Relaxed surfaces of NaMg6O12Sn2RbK2 (C2/m)

Miller indices refer to the conventional cell with roughly a = 5.4 Å, b = 9.3 Å, c = 22.6 Å, beta = 99.2°. A slab's termination, or an adsorbate's site, needn't be the most stable one. Unless it was free, the lattice is the bulk crystal's, which may come from another functional.

A (11-2) slab (12 K, 36 Mg, 6 Na, 72 O, 6 Rb and 12 Sn atoms), relaxed in r2SCAN+rVV10 with the first 74 atoms held:
144
Lattice="5.3966 0 0 1.7821 23.0749 0 0 0 31.1879" pbc="T T F"
O 5.419 20.142 12.336
Mg 4.508 3.452 12.444
O 1.854 8.698 12.406
O 6.25 15.28 12.46
Sn 3.579 9.845 12.598
Mg 1.765 21.382 12.603
O 0.904 4.429 12.703
Mg 2.67 16.242 12.742
O 4.49 17.45 13.043
O 3.523 22.603 13.029
O 5.275 10.936 13.059
Mg 3.578 0.556 13.213
Rb 2.729 6.367 13.325
Rb 1.73 12.901 13.369
Mg 6.278 18.712 13.481
O 4.581 8.332 13.635
O 5.366 1.817 13.651
O 2.719 19.74 13.665
Mg 1.789 3.026 13.952
O 3.556 14.839 13.992
Sn 0.88 9.422 14.096
Mg 4.477 20.961 14.092
O 3.606 3.988 14.234
O 2.605 10.57 14.288
Mg 5.348 15.816 14.25
O 6.219 22.201 14.358
O 1.789 17.049 14.647
Mg 0.874 0.114 14.749
K 5.367 5.939 14.75
K 4.457 12.478 14.955
Mg 3.541 18.302 14.963
O 2.749 1.407 15.103
O 5.269 19.294 15.243
O 1.597 7.865 15.29
Sn 4.49 2.603 15.437
O 6.274 14.419 15.477
Na 3.575 8.999 15.594
Na 1.768 20.537 15.594
O 0.877 3.58 15.711
Sn 2.66 15.395 15.751
O 5.554 10.134 15.898
O 3.664 21.78 15.945
O 4.402 16.591 16.085
K 2.694 5.521 16.233
Mg 5.392 22.772 16.225
K 1.784 12.059 16.438
Mg 6.277 17.885 16.439
O 5.361 0.95 16.541
O 2.714 18.873 16.83
Mg 1.803 2.183 16.938
O 4.546 7.429 16.9
O 3.545 14.011 16.954
Sn 0.874 8.576 17.092
Mg 4.456 20.113 17.096
O 3.595 3.16 17.196
Mg 5.362 14.972 17.236
O 1.785 16.181 17.537
O 6.214 21.334 17.523
O 2.57 9.666 17.553
Mg 2.654 22.361 17.707
Rb 5.42 5.098 17.819
Rb 4.422 11.632 17.863
Mg 3.573 17.443 17.975
O 2.661 0.548 18.145
O 1.876 7.063 18.129
O 5.41 18.471 18.159
Mg 4.48 1.757 18.446
O 6.247 13.57 18.485
Sn 3.571 8.153 18.589
Mg 1.772 19.692 18.585
O 0.901 2.719 18.728
Mg 2.642 14.546 18.744
O 5.296 9.301 18.782
O 3.513 20.932 18.852
Rb 4.981 7.969 7.445
O 3.823 5.589 8.137
Mg 2.229 4.659 8.265
O 2.786 9.591 8.308
O 4.814 0.573 8.71
Mg 0.934 1.664 9.069
O 2.523 2.966 9.186
O 5.205 11.948 9.479
Mg 4.599 4.482 9.573
O 1.013 5.27 9.647
Sn 3.755 10.679 9.564
K 1.949 14.034 9.729
K 2.617 7.432 9.836
Mg 2.011 22.302 9.866
Mg 3.615 1.234 10.115
O 1.822 0.365 10.157
O 4.782 18.279 10.289
O 5.43 2.771 10.587
O 4.406 9.155 10.76
Mg 6.358 19.303 10.765
O 2.422 20.579 10.756
Sn 1.823 3.858 11.003
Na 0.888 10.402 10.98
O 3.687 15.52 10.979
Na 4.483 21.697 11.09
O 3.57 4.882 11.209
O 2.834 11.359 11.253
Sn 5.273 16.665 11.342
K 5.414 6.916 11.538
O 6.383 23.041 11.513
K 4.573 13.312 11.705
O 1.725 17.802 11.782
Mg 0.945 0.973 11.899
Mg 3.573 19.071 11.872
O 2.664 2.268 12.117
O 4.487 15.73 19.071
Mg 6.206 17.026 19.289
Mg 5.36 22.002 19.316
O 0.029 0.197 19.406
K 2.578 4.687 19.483
K 1.737 11.082 19.649
O 2.55 18.032 19.675
Sn 1.878 1.334 19.846
O 4.316 6.64 19.935
O 3.58 13.116 19.979
Na 4.449 19.376 20.098
O 3.464 2.479 20.209
Na 0.866 7.597 20.208
Sn 5.327 14.141 20.185
O 2.744 8.843 20.428
O 6.511 20.495 20.432
Mg 2.574 21.771 20.423
O 1.721 15.228 20.601
O 4.151 22.794 20.899
O 5.328 17.633 21.031
Mg 3.536 16.765 21.073
Mg 1.526 18.771 21.322
K 4.534 10.567 21.351
K 5.202 3.965 21.459
O 6.137 12.729 21.541
Sn 3.395 7.32 21.624
Mg 2.552 13.516 21.615
O 1.946 6.05 21.709
O 4.627 15.032 22.002
Mg 6.217 16.335 22.119
O 2.337 17.426 22.477
O 4.364 8.407 22.88
Mg 4.922 13.34 22.923
O 3.327 12.409 23.051
Rb 2.169 10.03 23.743

A (11-2) slab (20 K, 60 Mg, 10 Na, 120 O, 10 Rb and 20 Sn atoms), relaxed in r2SCAN+rVV10 with the first 94 atoms held:
240
Lattice="5.3966 0 0 1.7821 23.0749 0 0 0 40.1754" pbc="T T F"
O 0.877 3.58 15.711
Sn 2.66 15.395 15.751
O 5.554 10.134 15.898
O 3.664 21.78 15.945
O 4.402 16.591 16.085
K 2.694 5.521 16.233
Mg 5.392 22.772 16.225
K 1.784 12.059 16.438
Mg 6.277 17.885 16.439
O 5.361 0.95 16.541
O 2.714 18.873 16.83
Mg 1.803 2.183 16.938
O 4.546 7.429 16.9
O 3.545 14.011 16.954
Sn 0.874 8.576 17.092
Mg 4.456 20.113 17.096
O 3.595 3.16 17.196
Mg 5.362 14.972 17.236
O 1.785 16.181 17.537
O 6.214 21.334 17.523
O 2.57 9.666 17.553
Mg 2.654 22.361 17.707
Rb 5.42 5.098 17.819
Rb 4.422 11.632 17.863
Mg 3.573 17.443 17.975
O 2.661 0.548 18.145
O 1.876 7.063 18.129
O 5.41 18.471 18.159
Mg 4.48 1.757 18.446
O 6.247 13.57 18.485
Sn 3.571 8.153 18.589
Mg 1.772 19.692 18.585
O 0.901 2.719 18.728
Mg 2.642 14.546 18.744
O 5.296 9.301 18.782
O 3.513 20.932 18.852
O 4.481 15.78 19.141
K 2.662 4.67 19.244
Mg 5.348 21.919 19.243
K 1.751 11.209 19.449
Mg 6.232 17.033 19.457
O 0.043 0.138 19.596
O 2.564 18.025 19.737
O 4.288 6.596 19.784
Sn 1.785 1.334 19.931
O 3.569 13.15 19.971
Na 0.87 7.73 20.088
Na 4.459 19.268 20.088
O 3.568 2.31 20.205
Sn 5.352 14.126 20.244
O 2.849 8.865 20.392
O 6.355 20.511 20.438
O 1.697 15.322 20.579
K 5.385 4.252 20.726
Mg 2.687 21.503 20.718
K 4.475 10.79 20.932
Mg 3.571 16.616 20.933
O 4.438 22.755 21.035
O 5.405 17.604 21.323
Mg 4.494 0.914 21.431
O 1.84 6.16 21.393
O 6.236 12.741 21.448
Sn 3.565 7.307 21.586
Mg 1.751 18.843 21.59
O 0.89 1.891 21.69
Mg 2.656 13.703 21.73
O 5.261 8.397 22.047
O 4.476 14.912 22.031
O 3.509 20.065 22.017
Mg 5.346 21.092 22.201
Rb 2.715 3.829 22.313
Rb 1.716 10.363 22.357
Mg 6.264 16.174 22.468
O 4.567 5.794 22.622
O 1.737 22.354 22.638
O 2.705 17.202 22.652
Mg 1.775 0.488 22.94
O 3.542 12.301 22.979
Sn 0.866 6.884 23.083
Mg 4.463 18.423 23.079
O 3.592 1.45 23.221
Mg 5.334 13.277 23.238
O 2.591 8.032 23.276
O 6.205 19.663 23.346
O 1.775 14.511 23.635
K 5.353 3.401 23.738
Mg 2.642 20.65 23.736
K 4.443 9.94 23.943
Mg 3.527 15.764 23.951
O 4.517 21.944 24.09
O 5.255 16.756 24.231
O 1.583 5.327 24.277
Sn 4.476 0.065 24.425
O 6.26 11.881 24.465
Rb 4.958 7.851 7.309
O 3.793 5.513 8.102
O 2.861 9.551 8.123
Mg 2.2 4.585 8.264
O 4.79 0.52 8.791
Mg 0.908 1.617 9.138
O 2.495 2.917 9.224
O 5.247 11.943 9.294
Sn 3.804 10.661 9.377
Mg 4.566 4.441 9.572
O 0.983 5.233 9.622
K 1.981 14.066 9.58
K 2.603 7.436 9.719
Mg 1.984 22.275 9.976
Mg 3.592 1.21 10.184
O 1.799 0.339 10.252
O 4.726 18.324 10.39
O 5.394 2.758 10.619
O 4.44 9.153 10.602
Na 0.917 10.417 10.838
Mg 6.313 19.321 10.895
O 2.391 20.565 10.872
Sn 1.782 3.849 11.02
O 2.876 11.375 11.045
O 3.66 15.531 10.965
O 3.535 4.87 11.197
Na 4.46 21.678 11.195
K 5.419 6.935 11.444
Sn 5.225 16.691 11.398
K 4.635 13.283 11.506
O 6.358 23.023 11.603
O 1.68 17.792 11.856
Mg 0.927 0.949 11.99
Mg 3.528 19.077 11.953
O 2.632 2.283 12.172
O 1.873 8.788 12.228
O 6.245 15.235 12.331
Sn 3.606 9.864 12.429
Mg 4.467 3.469 12.474
O 5.385 20.121 12.484
O 0.856 4.49 12.697
Mg 2.641 16.164 12.662
Mg 1.73 21.349 12.758
O 5.277 10.963 12.901
Rb 1.838 12.953 13.09
O 3.523 22.57 13.137
Rb 2.724 6.451 13.209
O 4.432 17.39 13.171
Mg 3.555 0.543 13.279
O 4.609 8.381 13.505
Mg 6.278 18.649 13.617
O 5.367 1.843 13.668
O 2.706 19.724 13.72
Mg 1.795 3.071 13.986
Sn 0.889 9.473 14.017
O 3.537 14.828 13.994
O 2.616 10.598 14.128
Mg 4.446 20.924 14.155
O 3.606 4.032 14.261
Mg 5.331 15.766 14.276
O 6.223 22.206 14.428
K 5.358 5.999 14.683
O 1.741 17.019 14.704
Mg 0.872 0.103 14.826
K 4.493 12.523 14.851
Mg 3.541 18.259 14.975
O 2.758 1.423 15.121
O 1.595 7.92 15.233
O 5.258 19.291 15.294
Sn 4.489 2.62 15.449
Na 3.581 9.031 15.536
O 6.287 14.384 15.455
Na 1.766 20.525 15.636
Na 1.756 18.011 24.539
Na 3.556 6.43 24.639
O 0.85 1.076 24.72
Sn 2.648 12.84 24.726
O 5.542 7.541 24.943
O 3.661 19.244 24.882
O 4.379 14.037 25.054
Mg 5.378 20.277 25.2
K 2.644 2.937 25.324
Mg 6.265 15.357 25.349
K 1.779 9.462 25.492
O 1.781 21.517 25.471
O 2.696 16.33 25.748
O 3.531 11.428 25.915
Mg 3.588 22.77 25.9
O 4.52 4.862 26.048
Mg 4.473 17.611 26.02
O 3.599 0.633 26.182
Sn 0.852 5.988 26.158
Mg 5.342 12.39 26.19
O 1.77 13.618 26.508
O 6.213 18.812 26.456
Mg 2.641 19.886 26.559
O 2.527 7.08 26.67
Mg 3.581 14.918 26.896
Rb 4.413 9.009 26.966
O 5.396 15.965 27.038
O 4.487 21.145 27.004
Rb 5.299 2.508 27.085
O 1.86 4.498 27.274
Mg 1.792 17.187 27.418
O 0.884 10.97 27.478
Mg 6.278 22.372 27.514
Sn 3.531 5.597 27.747
Mg 2.67 11.991 27.701
O 3.534 18.415 27.692
O 0.892 0.226 27.844
O 5.264 6.672 27.948
O 4.505 13.177 28.003
Mg 6.209 14.511 28.186
Mg 5.391 19.458 28.223
O 1.842 20.743 28.319
O 2.561 15.513 28.572
K 2.501 2.177 28.669
K 1.718 8.526 28.731
Sn 3.694 21.844 28.777
O 3.602 10.591 28.978
Na 4.458 16.857 28.98
O 4.26 4.086 29.13
Sn 5.355 11.611 29.156
O 5.259 23.004 29.21
Na 0.824 5.043 29.337
O 6.528 17.971 29.303
Mg 2.606 19.215 29.281
O 2.697 6.307 29.574
O 1.742 12.703 29.557
O 4.193 20.212 29.785
O 5.338 15.121 29.924
Mg 3.545 14.25 29.992
Mg 1.539 16.261 30.199
K 4.534 8.024 30.456
K 5.156 1.394 30.595
O 6.154 10.228 30.553
Mg 2.57 11.02 30.604
Sn 3.333 4.8 30.799
O 1.89 3.518 30.881
O 4.642 12.544 30.952
Mg 6.229 13.844 31.037
O 2.347 14.941 31.384
Mg 4.937 10.875 31.911
O 4.276 5.91 32.053
O 3.344 9.948 32.073
Rb 2.179 7.61 32.866

A (11-1) slab (12 K, 36 Mg, 6 Na, 72 O, 6 Rb and 12 Sn atoms), relaxed in r2SCAN+rVV10 with the first 70 atoms held:
144
Lattice="5.3966 0 0 -0.9231 22.2641 0 0 0 31.0675" pbc="T T F"
O 4.546 9.354 12.294
Sn 0.874 10.516 12.251
Rb 4.422 13.664 12.389
O 2.57 11.677 12.482
O 0.851 15.688 12.607
Mg 2.642 16.697 12.664
O 4.481 17.985 12.803
Mg 0.835 19.276 12.86
O 2.564 20.304 12.934
Na 4.459 21.592 13.027
O 1.881 0.616 13.119
Mg 3.61 1.644 13.193
O -0.035 2.935 13.25
Mg 1.803 4.223 13.39
O 3.595 5.232 13.446
O 1.876 9.243 13.571
Rb 0.024 7.256 13.665
Sn 3.571 10.404 13.803
O -0.1 11.567 13.76
K 1.751 13.57 14.028
O 3.569 15.577 14.147
Sn -0.045 16.588 14.218
O 1.697 17.827 14.304
Mg 3.571 19.166 14.39
O 0.009 20.212 14.573
Mg 1.751 21.48 14.584
Mg 0.872 1.542 14.728
O 4.432 0.498 14.755
O 2.661 2.866 14.902
Mg 4.48 4.111 14.953
O 0.901 5.11 15.035
K 2.662 7.125 15.146
O 4.288 9.12 15.287
Na 0.87 10.292 15.355
O 2.849 11.465 15.424
K 4.475 13.46 15.564
O 0.839 15.475 15.676
Mg 2.656 16.474 15.758
O 4.476 17.719 15.809
Mg 0.868 19.043 15.983
O 2.705 20.086 15.956
O 1.731 0.372 16.138
Mg 4.463 21.369 16.127
Mg 3.565 1.419 16.321
O 0.043 2.757 16.407
Sn 1.785 3.996 16.493
O 3.568 5.008 16.564
K -0.011 7.014 16.683
Sn 3.565 10.18 16.908
O 1.84 9.018 16.951
Rb 1.716 13.328 17.046
O -0.136 11.341 17.14
O 3.542 15.352 17.265
Mg -0.063 16.361 17.321
O 1.775 17.649 17.461
Mg 3.527 18.94 17.518
O -0.141 19.968 17.592
Na 1.754 21.256 17.684
O 4.573 0.28 17.777
Mg 0.905 1.309 17.851
O 2.656 2.599 17.908
Mg 4.494 3.887 18.047
O 0.89 4.896 18.103
O 4.567 8.907 18.229
Rb 2.715 6.92 18.322
O 2.591 11.231 18.417
Sn 0.866 10.068 18.46
K 4.443 13.234 18.685
O 0.864 15.241 18.804
Sn 2.646 16.252 18.875
O 3.885 16.186 7.931
Mg 0.141 17.129 8.291
Na 1.431 21.93 8.332
O 1.839 18.337 8.388
O -0.323 20.682 8.513
Mg 3.524 19.536 8.608
K 4.764 13.937 8.757
O 1.014 15.831 9.468
Sn 2.787 16.819 9.489
O 4.506 18.184 9.767
Mg 0.876 19.46 9.82
K -0.156 7.776 10.007
O 2.67 20.603 10.005
Mg -0.84 21.702 10.144
O 1.907 0.833 10.176
O 3.354 5.356 10.313
Mg 3.578 1.954 10.404
O -0.06 3.168 10.413
Mg 1.678 4.369 10.525
O 1.617 9.426 10.66
Na 3.543 10.634 10.657
K 1.843 13.685 10.749
O 0.075 11.859 10.766
O 3.621 15.782 10.994
Mg 0.04 16.748 11.13
O 1.833 18.027 11.213
Mg 3.546 19.287 11.433
O 0.024 20.411 11.39
O 4.51 0.668 11.482
Mg 1.786 21.681 11.526
Mg 0.887 1.784 11.686
O 2.683 3.077 11.799
Sn 4.425 4.445 11.776
K 2.664 7.455 11.788
O 0.792 5.434 11.866
O 4.386 17.519 18.924
Mg 0.871 18.866 19.028
O 2.625 19.909 19.215
Mg 4.414 21.196 19.213
O 1.703 0.183 19.33
Mg 3.563 1.249 19.308
O -0.086 2.618 19.503
Mg 1.72 3.779 19.564
O 3.521 4.827 19.727
K -0.074 6.79 19.936
O 1.563 8.853 20.073
Na 3.561 9.955 20.051
O 0.113 11.14 20.214
Mg -0.009 16.288 20.165
O 1.752 17.404 20.308
K 1.87 13.037 20.367
O 3.742 15.166 20.372
Mg 3.616 18.767 20.371
O -0.113 19.782 20.465
O 4.447 0.028 20.636
Mg 1.529 21.102 20.674
O 2.685 2.429 20.94
Mg 0.853 0.986 21.003
Sn 4.381 3.696 21.19
O 0.724 4.772 21.346
K 2.571 6.615 21.615
Sn 0.811 9.873 21.705
O 4.547 8.582 21.827
O 2.504 11.073 21.995
Mg 3.705 0.927 22.159
O 1.148 22.244 22.223
O -0.069 2.257 22.346
Mg 1.678 3.383 22.393
Rb 4.326 13.246 22.548
O 3.307 4.438 22.805
Sn 3.502 9.732 23.127
O 1.833 8.645 23.154
O -0.233 10.816 23.299
Rb -0.133 6.174 23.763

A (112) slab (12 K, 36 Mg, 6 Na, 72 O, 6 Rb and 12 Sn atoms), relaxed in r2SCAN+rVV10 with the first 52 atoms held:
144
Lattice="5.3966 0 0 1.7541 25.4372 0 0 0 28.1201" pbc="T T F"
O 4.451 0.304 12.01
O 1.854 10.253 12.017
O 2.605 12.907 12.026
O 5.405 22.856 12.034
O 5.375 3.137 12.265
Mg 2.642 18.87 12.369
K 1.784 15.48 12.495
Mg 3.571 21.881 12.455
O 0.915 5.934 12.562
Sn 0.88 11.959 12.701
Mg 4.463 24.676 12.697
Mg 3.624 2.027 12.927
K 5.399 8.431 12.894
O 6.247 17.996 12.876
Mg 4.494 5.055 13.043
O 4.581 10.862 13.145
O 1.697 20.715 13.119
O 2.705 23.51 13.258
O 1.895 1.127 13.43
O 5.554 13.736 13.473
O 2.675 3.986 13.684
Sn 5.352 19.633 13.728
Rb 4.422 16.184 13.805
O 3.582 6.689 13.896
Mg 6.264 22.653 13.854
Na 0 0 14.06
Na 3.575 12.719 14.06
O 3.569 18.748 14.224
Mg 0.886 2.784 14.266
Rb 2.729 9.253 14.315
Sn 1.799 5.805 14.392
O 4.476 21.451 14.436
O 1.597 11.701 14.647
O 5.255 24.31 14.69
O 4.446 1.927 14.862
O 5.454 4.722 15.001
O 2.57 14.575 14.975
Mg 2.656 20.383 15.077
O 0.904 7.442 15.244
K 1.751 17.006 15.226
Mg 3.527 23.41 15.193
Mg 2.688 0.761 15.423
Sn 6.271 13.478 15.419
K 5.367 9.957 15.625
O 6.236 19.503 15.558
Mg 3.579 3.557 15.665
Mg 4.508 6.568 15.751
O 1.775 22.3 15.855
O 1.745 2.582 16.086
O 4.546 12.53 16.094
O 5.296 15.185 16.103
O 2.7 25.133 16.11
K 4.452 12.401 7.537
K 2.134 5.574 7.601
O 5.016 10.041 7.628
O 2.321 20.806 8.08
Mg 5.213 16.743 8.52
O 2.435 0.947 8.553
O 3.526 3.871 8.55
O 3.586 15.772 8.644
O 2.289 8.02 8.694
Sn 3.533 9.473 8.694
Mg 6.184 19.844 8.659
Mg 6.931 22.419 8.903
Mg 0.818 0.143 9.13
Mg 1.94 2.757 9.137
O 4.564 18.481 9.078
O 2.813 11.277 9.309
Rb 1.738 13.675 9.362
O 5.318 21.34 9.442
O 6.563 24.264 9.397
Rb 5.165 6.706 9.469
Mg 3.513 20.562 9.625
Sn 2.753 17.347 9.673
O 5.398 1.774 9.805
O 0.927 4.404 9.783
Na 0.842 10.219 9.786
Na 4.461 23.349 9.921
O 6.384 16.349 9.983
Mg 3.595 0.618 10.149
Sn 4.517 3.578 10.262
O 1.799 19.05 10.309
O 4.311 9.329 10.577
O 2.555 22.032 10.666
O 5.278 12.193 10.821
O 3.503 25.101 10.904
O 2.781 2.501 11.023
K 4.452 14.58 11.074
Mg 5.364 18.196 11.077
O 3.668 5.181 11.213
K 2.578 7.412 11.319
Sn 3.578 11.143 11.334
Mg 6.185 21.242 11.277
O 3.61 17.156 11.447
Mg 1.779 24.008 11.415
Mg 1.837 4.311 11.639
Mg 0.893 1.365 11.663
O 4.484 19.965 11.799
O 2.666 5.473 16.321
Mg 5.314 21.126 16.481
Mg 6.258 24.072 16.457
Mg 5.372 1.429 16.705
O 3.541 8.281 16.673
Mg 0.966 4.195 16.843
Sn 3.573 14.295 16.786
K 4.572 18.026 16.801
O 3.483 20.256 16.907
Mg 1.787 7.241 17.043
K 2.699 10.858 17.046
O 4.37 22.937 17.097
O 3.647 0.336 17.216
O 1.872 13.244 17.299
O 4.595 3.405 17.454
O 2.84 16.109 17.543
O 5.352 6.388 17.811
Sn 2.633 21.86 17.858
Mg 3.555 24.819 17.971
O 0.766 9.089 18.137
Na 2.69 2.089 18.199
Na 6.309 15.219 18.334
O 6.224 21.034 18.337
O 1.753 23.663 18.315
Sn 4.398 8.091 18.447
Mg 3.638 4.875 18.495
O 0.587 1.173 18.723
O 1.833 4.097 18.678
Rb 1.985 18.731 18.651
Rb 5.413 11.762 18.758
O 4.337 14.16 18.811
O 2.587 6.956 19.042
Mg 5.211 22.68 18.983
Mg 6.333 25.294 18.99
Mg 0.22 3.018 19.217
Sn 3.617 15.964 19.427
O 4.861 17.418 19.426
Mg 0.966 5.593 19.461
O 3.565 9.665 19.476
Mg 1.937 8.695 19.6
O 3.625 21.566 19.57
O 4.715 24.49 19.567
O 4.829 4.631 20.04
O 2.135 15.396 20.492
K 5.017 19.863 20.519
K 2.699 13.036 20.583

A (110) slab (12 K, 36 Mg, 6 Na, 72 O, 6 Rb and 12 Sn atoms), relaxed in r2SCAN+rVV10 with the first 62 atoms held:
144
Lattice="5.3966 0 0 1.7681 22.4173 0 0 0 30.3384" pbc="T T F"
O 5.405 22.027 12.343
O 4.546 10.932 12.369
Mg 3.571 20.966 12.381
K 2.694 8.917 12.523
O 1.697 19.639 12.576
Sn 5.352 18.409 12.749
O 0.877 6.929 12.824
O 3.569 17.405 12.889
Sn 4.49 5.925 12.964
O 2.749 4.696 13.137
K 1.751 15.417 13.19
Mg 0.874 3.369 13.332
O 5.296 13.402 13.343
O 4.437 2.307 13.37
Mg 2.695 1.064 13.623
O 1.876 11.09 13.642
Sn 3.571 12.274 13.627
O 2.705 22.192 13.722
Mg 6.264 21.177 13.965
Rb 5.42 9.166 14.146
O 4.476 19.845 14.07
Mg 2.656 18.617 14.279
O 3.595 7.141 14.353
O 6.236 17.623 14.406
Mg 1.803 6.142 14.507
O 5.361 4.853 14.638
K 4.475 15.628 14.716
Mg 3.61 3.578 14.851
O 1.881 2.557 14.992
O 2.849 13.648 14.993
Na 5.383 1.278 15.169
Na 6.267 12.487 15.169
O 3.487 -0.001 15.346
O 4.288 11.325 15.346
Mg 3.527 21.395 15.487
K 2.662 9.345 15.623
O 1.775 20.121 15.7
Mg 5.334 18.831 15.831
O 0.901 7.351 15.932
O 3.542 17.833 15.986
Mg 4.48 6.356 16.06
Rb 1.716 15.808 16.192
O 2.661 5.128 16.269
Mg 0.872 3.797 16.374
O 4.432 2.782 16.617
Mg 2.674 1.492 16.716
Sn 3.565 12.7 16.711
O 5.261 13.883 16.697
O 0.932 0.249 16.968
O 1.84 11.571 16.995
Mg 6.263 21.605 17.007
K 5.385 9.556 17.149
O 4.388 20.278 17.201
O 3.568 7.568 17.449
Sn 2.646 19.048 17.374
O 6.26 18.044 17.515
Sn 1.785 6.564 17.59
O 5.44 5.335 17.763
K 4.443 16.057 17.815
O 1.731 2.946 17.996
Mg 3.565 4.008 17.957
O 2.591 14.041 17.969
K 4.426 14.338 7.739
Rb 1.794 7.95 7.848
O 5.525 10.154 8.137
O 6.409 16.909 8.069
O 4.106 19.181 8.107
O 2.51 12.776 8.382
Sn 2.571 18.026 8.369
O 1.431 1.864 8.951
Sn 1.111 11.566 8.968
Mg 3.12 2.689 9.083
Mg 5.356 0.531 9.345
O 5.559 21.742 9.303
Mg 3.935 20.649 9.438
O 0.593 6.375 9.57
Mg 5.335 17.997 9.593
K 1.739 14.97 9.736
O 3.591 16.912 9.688
O 1.695 19.168 9.739
Mg 4.382 5.529 10.12
O 2.768 4.261 10.15
O 5.531 12.874 10.188
O 4.48 2.046 10.369
Mg 0.858 3.058 10.447
Na 3.601 11.852 10.403
K 5.18 8.714 10.486
Na 2.668 0.661 10.641
O 1.698 10.649 10.682
O 2.646 21.803 10.727
Mg 6.335 20.704 10.849
O 4.475 19.487 11.109
Mg 1.701 5.868 11.199
O 3.527 6.77 11.334
Mg 2.617 18.16 11.286
Rb 4.416 15.095 11.386
O 6.218 17.143 11.373
O 5.353 4.466 11.659
Mg 3.519 3.252 11.839
O 1.705 2.131 12.045
O 2.552 13.205 12.011
Sn 6.275 12.025 12.07
Mg 5.36 0.84 12.213
Mg 5.405 1.716 18.125
O 3.663 0.426 18.293
O 4.585 11.768 18.328
Sn 6.259 12.948 18.268
Mg 3.618 21.722 18.499
O 1.784 20.507 18.679
O 0.919 7.831 18.965
Rb 2.72 9.878 18.952
O 3.609 18.203 19.004
Mg 4.52 6.813 19.053
Mg 5.436 19.105 19.139
O 2.662 5.486 19.23
Mg 0.802 4.27 19.49
O 4.491 3.171 19.611
Na 2.701 1.895 19.698
O 5.439 14.324 19.656
Na 3.536 13.121 19.936
K 1.957 16.26 19.852
Mg 6.279 21.916 19.892
O 0.888 0.51 19.969
O 1.605 12.1 20.151
Mg 2.754 19.444 20.218
O 4.369 20.712 20.188
O 5.441 5.806 20.6
K 5.398 10.003 20.602
Mg 1.802 6.976 20.746
O 3.546 8.062 20.651
O 6.543 18.598 20.768
Mg 3.202 4.325 20.901
Mg 5.409 2.025 20.994
O 1.577 3.231 21.036
Mg 4.017 22.284 21.255
O 3.938 0.692 21.387
Sn 6.026 13.408 21.371
Sn 4.566 6.948 21.97
O 4.627 12.198 21.956
O 3.031 5.792 22.232
O 1.612 14.82 22.202
O 0.728 8.064 22.27
Rb 5.343 17.024 22.491
K 2.711 10.635 22.599
